Relaxed crystal structures

Tl2OsCOBr2F3 (P21/c), relaxed in r2SCAN+rVV10:
{"group": "P2_1/c", "cell": {"a": 10.921, "b": 11.557, "c": 17.292, "beta": 127.88}, "sites": [["Tl", "4e", -0.0031, 0.061, 0.133], ["Tl", "4e", 0.0123, 0.6698, 0.064], ["Tl", "4e", 0.293, 0.1618, 0.7677], ["Tl", "4e", 0.5026, 0.5519, 0.8552], ["Os", "4e", 0.1432, 0.6015, 0.9059], ["Os", "4e", 0.316, 0.1023, 0.1058], ["C", "4e", 0.3236, 0.6826, 0.9737], ["C", "4e", 0.3395, 0.089, 0.0111], ["O", "4e", 0.3524, 0.0741, 0.95], ["O", "4e", 0.4385, 0.7344, 0.0127], ["Br", "4e", 0.0637, 0.6926, 0.7527], ["Br", "4e", 0.2621, 0.0715, 0.3934], ["Br", "4e", 0.3088, 0.6102, 0.6195], ["Br", "4e", 0.4025, 0.616, 0.262], ["F", "4e", 0.0133, 0.7166, 0.9111], ["F", "4e", 0.0634, 0.0136, 0.6742], ["F", "4e", 0.0862, 0.1029, 0.0164], ["F", "4e", 0.1685, 0.5276, 0.0193], ["F", "4e", 0.2854, 0.1116, 0.2127], ["F", "4e", 0.2958, 0.2263, 0.6049]]}

Tl4ScOsO4F4 (Cmmm), relaxed in r2SCAN+rVV10:
{"group": "Cmmm", "cell": {"a": 5.699, "b": 14.272, "c": 5.705}, "sites": [["Os", "2a", 0, 0, 0], ["Sc", "2c", 0.5, 0, 0.5], ["O", "8o", 0.2407, 0, 0.2388], ["F", "4i", 0, 0.1379, 0], ["F", "4j", 0, 0.3572, 0.5], ["Tl", "4i", 0, 0.3588, 0], ["Tl", "4j", 0, 0.1447, 0.5]]}

Li2Ba4ScOsO6F6 (I4/mmm), relaxed in r2SCAN+rVV10:
{"group": "I4/mmm", "cell": {"a": 5.681, "c": 16.312}, "sites": [["Os", "2a", 0, 0, 0], ["Sc", "2b", 0, 0, 0.5], ["O", "8h", 0.2461, 0.2461, 0], ["O", "4e", 0, 0, 0.119], ["F", "4e", 0, 0, 0.3721], ["Li", "4e", 0, 0, 0.2402], ["F", "8f", 0.25, 0.25, 0.25], ["Ba", "8g", 0, 0.5, 0.1303]]}

Li2Ba4TiTcO6F6 (I4/mmm), relaxed in r2SCAN+rVV10:
{"group": "I4/mmm", "cell": {"a": 5.587, "c": 16.547}, "sites": [["Tc", "2a", 0, 0, 0], ["Ti", "2b", 0, 0, 0.5], ["O", "8h", 0.2577, 0.2577, 0], ["O", "4e", 0, 0, 0.1192], ["F", "4e", 0, 0, 0.3777], ["Li", "4e", 0, 0, 0.2363], ["F", "8f", 0.25, 0.25, 0.25], ["Ba", "8g", 0, 0.5, 0.1305]]}

Li2Ba4MgIrO6F6 (I4/mmm), relaxed in r2SCAN+rVV10:
{"group": "I4/mmm", "cell": {"a": 5.649, "c": 16.118}, "sites": [["Ir", "2a", 0, 0, 0], ["Mg", "2b", 0, 0, 0.5], ["O", "8h", 0.2429, 0.2429, 0], ["O", "4e", 0, 0, 0.1187], ["F", "4e", 0, 0, 0.3759], ["Li", "4e", 0, 0, 0.2455], ["F", "8f", 0.25, 0.25, 0.25], ["Ba", "8g", 0, 0.5, 0.1284]]}

K4Mg2TiIrO6F6 (I4/mmm), relaxed in r2SCAN+rVV10:
{"group": "I4/mmm", "cell": {"a": 5.491, "c": 16.071}, "sites": [["Ir", "2a", 0, 0, 0], ["Ti", "2b", 0, 0, 0.5], ["O", "8h", 0.2528, 0.2528, 0], ["O", "4e", 0, 0, 0.117], ["F", "4e", 0, 0, 0.3746], ["Mg", "4e", 0, 0, 0.2447], ["F", "8f", 0.25, 0.25, 0.25], ["K", "8g", 0, 0.5, 0.127]]}

K4Mg2OsNbO6F6 (I4/mmm), relaxed in r2SCAN+rVV10:
{"group": "I4/mmm", "cell": {"a": 5.539, "c": 16.257}, "sites": [["Os", "2a", 0, 0, 0], ["Nb", "2b", 0, 0, 0.5], ["O", "8h", 0.2528, 0.2528, 0], ["O", "4e", 0, 0, 0.1175], ["F", "4e", 0, 0, 0.3731], ["Mg", "4e", 0, 0, 0.2398], ["F", "8f", 0.25, 0.25, 0.25], ["K", "8g", 0, 0.5, 0.1296]]}

K2OsNbO6 (Fm-3m), relaxed in r2SCAN+rVV10:
{"group": "Fm-3m", "cell": {"a": 7.865}, "sites": [["Os", "4a", 0, 0, 0], ["Nb", "4b", 0.5, 0.5, 0.5], ["K", "8c", 0.25, 0.25, 0.25], ["O", "24e", 0.2473, 0, 0]]}

K7Mg3Os2Nb2O12F9 (P4/nmm), relaxed in r2SCAN+rVV10:
{"group": "P4/nmm", "origin": 2, "cell": {"a": 5.561, "c": 27.857}, "sites": [["Os", "2c", 0.25, 0.25, 0.0689], ["Os", "2c", 0.25, 0.25, 0.7853], ["Nb", "2c", 0.25, 0.25, 0.9276], ["Nb", "2c", 0.25, 0.25, 0.2082], ["Mg", "2c", 0.25, 0.25, 0.3584], ["Mg", "2c", 0.25, 0.25, 0.5006], ["Mg", "2c", 0.25, 0.25, 0.6446], ["O", "2c", 0.25, 0.25, 0.0005], ["O", "2c", 0.25, 0.25, 0.1403], ["O", "2c", 0.25, 0.25, 0.8575], ["O", "2c", 0.25, 0.25, 0.7185], ["O", "8j", 0.0031, 0.0031, 0.0705], ["O", "8j", -0.0002, -0.0002, 0.2133], ["F", "2c", 0.25, 0.25, 0.2856], ["F", "2c", 0.25, 0.25, 0.4292], ["F", "2c", 0.25, 0.25, 0.5721], ["F", "8j", 0.0008, 0.0008, 0.3574], ["F", "4e", 0, 0, 0.5], ["K", "2a", 0.75, 0.25, 0], ["K", "4f", 0.75, 0.25, 0.1417], ["K", "4f", 0.75, 0.25, 0.2875], ["K", "4f", 0.75, 0.25, 0.4287]]}

K7Mg3Os2Ta2O12F9 (P4/nmm), relaxed in r2SCAN+rVV10:
{"group": "P4/nmm", "origin": 2, "cell": {"a": 5.562, "c": 27.87}, "sites": [["Os", "2c", 0.25, 0.25, 0.0692], ["Os", "2c", 0.25, 0.25, 0.7848], ["Ta", "2c", 0.25, 0.25, 0.9275], ["Ta", "2c", 0.25, 0.25, 0.2086], ["Mg", "2c", 0.25, 0.25, 0.3586], ["Mg", "2c", 0.25, 0.25, 0.5006], ["Mg", "2c", 0.25, 0.25, 0.6446], ["O", "2c", 0.25, 0.25, 0.0004], ["O", "2c", 0.25, 0.25, 0.1407], ["O", "2c", 0.25, 0.25, 0.8579], ["O", "2c", 0.25, 0.25, 0.7181], ["O", "8j", 0.0022, 0.0022, 0.0706], ["O", "8j", 0.0006, 0.0006, 0.2138], ["F", "2c", 0.25, 0.25, 0.2853], ["F", "2c", 0.25, 0.25, 0.4292], ["F", "2c", 0.25, 0.25, 0.5721], ["F", "8j", 0.001, 0.001, 0.3575], ["F", "4e", 0, 0, 0.5], ["K", "2a", 0.75, 0.25, 0], ["K", "4f", 0.75, 0.25, 0.1419], ["K", "4f", 0.75, 0.25, 0.2875], ["K", "4f", 0.75, 0.25, 0.4287]]}

K4Mg2OsTaO6F6 (P4/mmm), relaxed in r2SCAN:
{"group": "P4/mmm", "cell": {"a": 5.58, "c": 24.021}, "sites": [["Os", "1a", 0, 0, 0], ["Os", "2h", 0.5, 0.5, 0.1672], ["Ta", "1c", 0.5, 0.5, 0], ["Ta", "2g", 0, 0, 0.1608], ["Mg", "2g", 0, 0, 0.335], ["Mg", "2h", 0.5, 0.5, 0.3312], ["Mg", "1b", 0, 0, 0.5], ["Mg", "1d", 0.5, 0.5, 0.5], ["O", "4j", 0.2469, 0.2469, 0], ["O", "8r", 0.2491, 0.2491, 0.1661], ["O", "2g", 0, 0, 0.0816], ["O", "2h", 0.5, 0.5, 0.0826], ["O", "2h", 0.5, 0.5, 0.245], ["F", "2g", 0, 0, 0.2495], ["F", "2g", 0, 0, 0.4172], ["F", "2h", 0.5, 0.5, 0.4161], ["F", "8r", 0.2489, 0.2489, 0.3336], ["F", "4k", 0.2501, 0.2501, 0.5], ["K", "4i", 0, 0.5, 0.0827], ["K", "4i", 0, 0.5, 0.2521], ["K", "4i", 0, 0.5, 0.4168]]}

K7Mg3Ru2Nb2O12F9 (P4/nmm), relaxed in r2SCAN:
{"group": "P4/nmm", "origin": 2, "cell": {"a": 5.57, "c": 28.061}, "sites": [["Ru", "2c", 0.25, 0.25, 0.0682], ["Ru", "2c", 0.25, 0.25, 0.7839], ["Nb", "2c", 0.25, 0.25, 0.9257], ["Nb", "2c", 0.25, 0.25, 0.2078], ["Mg", "2c", 0.25, 0.25, 0.358], ["Mg", "2c", 0.25, 0.25, 0.5004], ["Mg", "2c", 0.25, 0.25, 0.6438], ["O", "2c", 0.25, 0.25, 0.0016], ["O", "2c", 0.25, 0.25, 0.1411], ["O", "2c", 0.25, 0.25, 0.8581], ["O", "2c", 0.25, 0.25, 0.7188], ["O", "8j", 0.0021, 0.0021, 0.0706], ["O", "8j", 0.0002, 0.0002, 0.2138], ["F", "2c", 0.25, 0.25, 0.2859], ["F", "2c", 0.25, 0.25, 0.4289], ["F", "2c", 0.25, 0.25, 0.5717], ["F", "8j", 0.0002, 0.0002, 0.3574], ["F", "4e", 0, 0, 0.5], ["K", "2a", 0.75, 0.25, 0], ["K", "4f", 0.75, 0.25, 0.1419], ["K", "4f", 0.75, 0.25, 0.2868], ["K", "4f", 0.75, 0.25, 0.4287]]}

Rb7Mg3Os2Ta2O12F9 (P4/nmm), relaxed in r2SCAN:
{"group": "P4/nmm", "origin": 2, "cell": {"a": 5.648, "c": 28.579}, "sites": [["Os", "2c", 0.25, 0.25, 0.0684], ["Os", "2c", 0.25, 0.25, 0.7867], ["Ta", "2c", 0.25, 0.25, 0.9277], ["Ta", "2c", 0.25, 0.25, 0.2066], ["Mg", "2c", 0.25, 0.25, 0.3574], ["Mg", "2c", 0.25, 0.25, 0.5005], ["Mg", "2c", 0.25, 0.25, 0.6456], ["O", "2c", 0.25, 0.25, 0.0012], ["O", "2c", 0.25, 0.25, 0.1402], ["O", "2c", 0.25, 0.25, 0.8601], ["O", "2c", 0.25, 0.25, 0.7216], ["O", "8j", 0.002, 0.002, 0.07], ["O", "8j", 0.001, 0.001, 0.212], ["F", "2c", 0.25, 0.25, 0.2831], ["F", "2c", 0.25, 0.25, 0.4285], ["F", "2c", 0.25, 0.25, 0.5724], ["F", "8j", 0.0006, 0.0006, 0.3564], ["F", "4e", 0, 0, 0.5], ["Rb", "2a", 0.75, 0.25, 0], ["Rb", "4f", 0.75, 0.25, 0.1407], ["Rb", "4f", 0.75, 0.25, 0.2858], ["Rb", "4f", 0.75, 0.25, 0.4282]]}

K4Mg2OsTaO6F6 (I4/mmm), relaxed in r2SCAN+rVV10:
{"group": "I4/mmm", "cell": {"a": 5.564, "c": 47.82}, "sites": [["Os", "2a", 0, 0, 0], ["Os", "4e", 0, 0, 0.4162], ["Ta", "2b", 0, 0, 0.5], ["Ta", "4e", 0, 0, 0.0806], ["Mg", "4e", 0, 0, 0.1677], ["Mg", "4e", 0, 0, 0.2504], ["Mg", "4e", 0, 0, 0.3344], ["O", "8h", 0.247, 0.247, 0], ["O", "16m", 0.2492, 0.2492, 0.0833], ["O", "4e", 0, 0, 0.0409], ["O", "4e", 0, 0, 0.4586], ["O", "4e", 0, 0, 0.3772], ["F", "4e", 0, 0, 0.125], ["F", "4e", 0, 0, 0.2088], ["F", "4e", 0, 0, 0.292], ["F", "16m", 0.2489, 0.2489, 0.167], ["F", "8f", 0.25, 0.25, 0.25], ["K", "8g", 0, 0.5, 0.0414], ["K", "8g", 0, 0.5, 0.1262], ["K", "8g", 0, 0.5, 0.2085]]}

K4Mg2OsTaO6F6 (I4/mmm), relaxed in r2SCAN+U+rVV10:
{"group": "I4/mmm", "cell": {"a": 5.568, "c": 47.833}, "sites": [["Os", "2a", 0, 0, 0], ["Os", "4e", 0, 0, 0.4161], ["Ta", "2b", 0, 0, 0.5], ["Ta", "4e", 0, 0, 0.0807], ["Mg", "4e", 0, 0, 0.1678], ["Mg", "4e", 0, 0, 0.2504], ["Mg", "4e", 0, 0, 0.3343], ["O", "8h", 0.2472, 0.2472, 0], ["O", "16m", 0.2487, 0.2487, 0.0833], ["O", "4e", 0, 0, 0.0409], ["O", "4e", 0, 0, 0.4587], ["O", "4e", 0, 0, 0.3771], ["F", "4e", 0, 0, 0.125], ["F", "4e", 0, 0, 0.2089], ["F", "4e", 0, 0, 0.292], ["F", "16m", 0.2488, 0.2488, 0.167], ["F", "8f", 0.25, 0.25, 0.25], ["K", "8g", 0, 0.5, 0.0415], ["K", "8g", 0, 0.5, 0.1264], ["K", "8g", 0, 0.5, 0.2085]]}

K4Mg2OsTaO6F6 (P4/nmm), relaxed in r2SCAN+rVV10:
{"group": "P4/nmm", "origin": 2, "cell": {"a": 5.565, "c": 31.842}, "sites": [["Os", "2c", 0.25, 0.25, 0.0605], ["Os", "2c", 0.25, 0.25, 0.8117], ["Ta", "2c", 0.25, 0.25, 0.9365], ["Ta", "2c", 0.25, 0.25, 0.1826], ["Mg", "2c", 0.25, 0.25, 0.3137], ["Mg", "2c", 0.25, 0.25, 0.4378], ["Mg", "2c", 0.25, 0.25, 0.5628], ["Mg", "2c", 0.25, 0.25, 0.6889], ["O", "2c", 0.25, 0.25, 0.0003], ["O", "2c", 0.25, 0.25, 0.1231], ["O", "2c", 0.25, 0.25, 0.8756], ["O", "2c", 0.25, 0.25, 0.7533], ["O", "8j", 0.0022, 0.0022, 0.0618], ["O", "8j", 0.0006, 0.0006, 0.1871], ["F", "2c", 0.25, 0.25, 0.2497], ["F", "2c", 0.25, 0.25, 0.3755], ["F", "2c", 0.25, 0.25, 0.5002], ["F", "2c", 0.25, 0.25, 0.6255], ["F", "8j", 0.001, 0.001, 0.3128], ["F", "8j", 0, 0, 0.4375], ["K", "2a", 0.75, 0.25, 0], ["K", "2b", 0.75, 0.25, 0.5], ["K", "4f", 0.75, 0.25, 0.1242], ["K", "4f", 0.75, 0.25, 0.2516], ["K", "4f", 0.75, 0.25, 0.3752]]}

K4Mg2OsTaO6F6 (P3m1), relaxed in r2SCAN+rVV10:
{"group": "P3m1", "cell": {"a": 5.696, "c": 18.837}, "sites": [["Os", "1c", "2/3", "1/3", 0.071], ["Os", "1c", "2/3", "1/3", 0.9335], ["Mg", "1a", 0, 0, 0.1885], ["Ta", "1b", "1/3", "2/3", 0.2969], ["Mg", "1c", "2/3", "1/3", 0.4307], ["Mg", "1c", "2/3", "1/3", 0.5728], ["Mg", "1b", "1/3", "2/3", 0.6871], ["Ta", "1a", 0, 0, 0.8224], ["K", "1a", 0, 0, 0.0113], ["K", "1b", "1/3", "2/3", 0.1135], ["K", "1c", "2/3", "1/3", 0.2427], ["K", "1a", 0, 0, 0.3752], ["K", "1b", "1/3", "2/3", 0.4993], ["K", "1a", 0, 0, 0.6091], ["K", "1c", "2/3", "1/3", 0.7485], ["K", "1b", "1/3", "2/3", 0.8982], ["O", "3d", 0.5153, 0.4847, -0.0018], ["O", "3d", 0.8251, 0.1749, 0.1235], ["O", "3d", 0.1677, 0.8323, 0.2545], ["F", "3d", 0.4941, 0.5059, 0.3795], ["F", "3d", 0.8178, 0.1822, 0.5028], ["F", "3d", 0.4993, 0.5007, 0.6289], ["F", "3d", 0.1608, 0.8392, 0.7452], ["O", "3d", 0.8341, 0.1659, 0.8674]]}
